Relaxed surfaces of CaAuSb (F-43m)

Miller indices refer to the conventional cell with roughly a = 6.8 Å. A slab's termination, or an adsorbate's site, needn't be the most stable one. Unless it was free, the lattice is the bulk crystal's, which may come from another functional.

A (100) slab with H added as an adsorbate (6 Au, 6 Ca, 1 H and 6 Sb atoms), relaxed in RPBE with the first 11 atoms held:
19
Lattice="6.9041 0 0 0 6.9041 0 0 0 25.3761" pbc="T T F"
Au 1.726 5.178 7.07
Sb 3.496 0.046 7.979
Ca 6.665 0.229 8.013
Ca 3.691 3.223 8.013
Sb 6.86 3.406 7.979
Au 1.726 1.726 9.708
Au 5.178 5.178 9.747
Ca 3.418 0 11.438
Sb 6.877 0 11.438
Ca 0.034 3.452 11.438
Sb 3.479 3.452 11.438
Au 5.193 1.762 13.178
Au 1.68 5.175 13.233
Sb 6.843 3.505 14.815
Sb 3.593 6.767 14.753
Ca 0.059 0.074 15.037
Ca 3.386 3.365 15.021
Au 2.345 1.071 16.829
H 1.677 1.691 18.174

A (100) slab with H added as an adsorbate (6 Au, 6 Ca, 1 H and 6 Sb atoms), relaxed in RPBE with the first 11 atoms held:
19
Lattice="6.9041 0 0 0 6.9041 0 0 0 25.3761" pbc="T T F"
Au 1.726 5.178 7.07
Sb 3.496 0.046 7.979
Ca 6.665 0.229 8.013
Ca 3.691 3.223 8.013
Sb 6.86 3.406 7.979
Au 1.726 1.726 9.708
Au 5.178 5.178 9.747
Ca 3.418 0 11.438
Sb 6.877 0 11.438
Ca 0.034 3.452 11.438
Sb 3.479 3.452 11.438
Au 5.178 1.726 13.175
Au 1.726 5.178 13.223
Sb 3.398 0.056 14.83
Sb 0.054 3.396 14.83
Ca 3.585 3.569 14.981
Ca 6.771 6.787 14.981
Au 1.726 1.726 16.495
H 1.726 1.726 18.131

A (100) slab with O2H added as an adsorbate (6 Au, 6 Ca, 1 H, 2 O and 6 Sb atoms), relaxed in RPBE with the first 11 atoms held:
21
Lattice="6.9041 0 0 0 6.9041 0 0 0 25.3761" pbc="T T F"
Au 1.726 5.178 7.07
Sb 3.496 0.046 7.979
Ca 6.665 0.229 8.013
Ca 3.691 3.223 8.013
Sb 6.86 3.406 7.979
Au 1.726 1.726 9.708
Au 5.178 5.178 9.747
Ca 3.418 0 11.438
Sb 6.877 0 11.438
Ca 0.034 3.452 11.438
Sb 3.479 3.452 11.438
Au 5.18 1.707 13.19
Au 1.794 5.131 13.305
Sb 6.822 3.494 14.673
Sb 3.517 6.859 14.715
Au 1.898 1.915 15.389
Ca 6.659 6.631 15.39
Ca 4.098 4.138 16.214
O 5.441 5.621 17.143
H 6.568 4.018 17.383
O 5.819 4.377 17.923

A (100) slab with O2H added as an adsorbate (6 Au, 6 Ca, 1 H, 2 O and 6 Sb atoms), relaxed in RPBE with the first 11 atoms held:
21
Lattice="6.9041 0 0 0 6.9041 0 0 0 25.3761" pbc="T T F"
Au 1.726 5.178 7.07
Sb 3.496 0.046 7.979
Ca 6.665 0.229 8.013
Ca 3.691 3.223 8.013
Sb 6.86 3.406 7.979
Au 1.726 1.726 9.708
Au 5.178 5.178 9.747
Ca 3.418 0 11.438
Sb 6.877 0 11.438
Ca 0.034 3.452 11.438
Sb 3.479 3.452 11.438
Au 5.068 1.854 13.24
Au 1.976 4.951 13.353
Ca 6.794 6.724 14.746
Sb 0.044 3.427 14.79
Sb 3.532 6.861 14.782
Ca 3.922 3.8 15.734
Au 1.777 1.69 15.887
O 3.502 2.634 17.535
O 3.384 4.066 17.999
H 2.491 4.074 18.389

A (100) slab (6 Au, 6 Ca and 6 Sb atoms), relaxed in RPBE with the first 11 atoms held:
18
Lattice="6.9041 0 0 0 6.9041 0 0 0 25.3761" pbc="T T F"
Au 1.726 5.178 7.07
Sb 3.496 0.046 7.979
Ca 6.665 0.229 8.013
Ca 3.691 3.223 8.013
Sb 6.86 3.406 7.979
Au 1.726 1.726 9.708
Au 5.178 5.178 9.747
Ca 3.418 0 11.438
Sb 6.877 0 11.438
Ca 0.034 3.452 11.438
Sb 3.479 3.452 11.438
Au 5.177 1.728 13.131
Au 1.731 5.175 13.171
Sb 6.858 3.493 14.899
Ca 3.69 3.677 14.866
Ca 6.662 6.67 14.861
Sb 3.494 6.854 14.901
Au 1.724 1.722 15.806
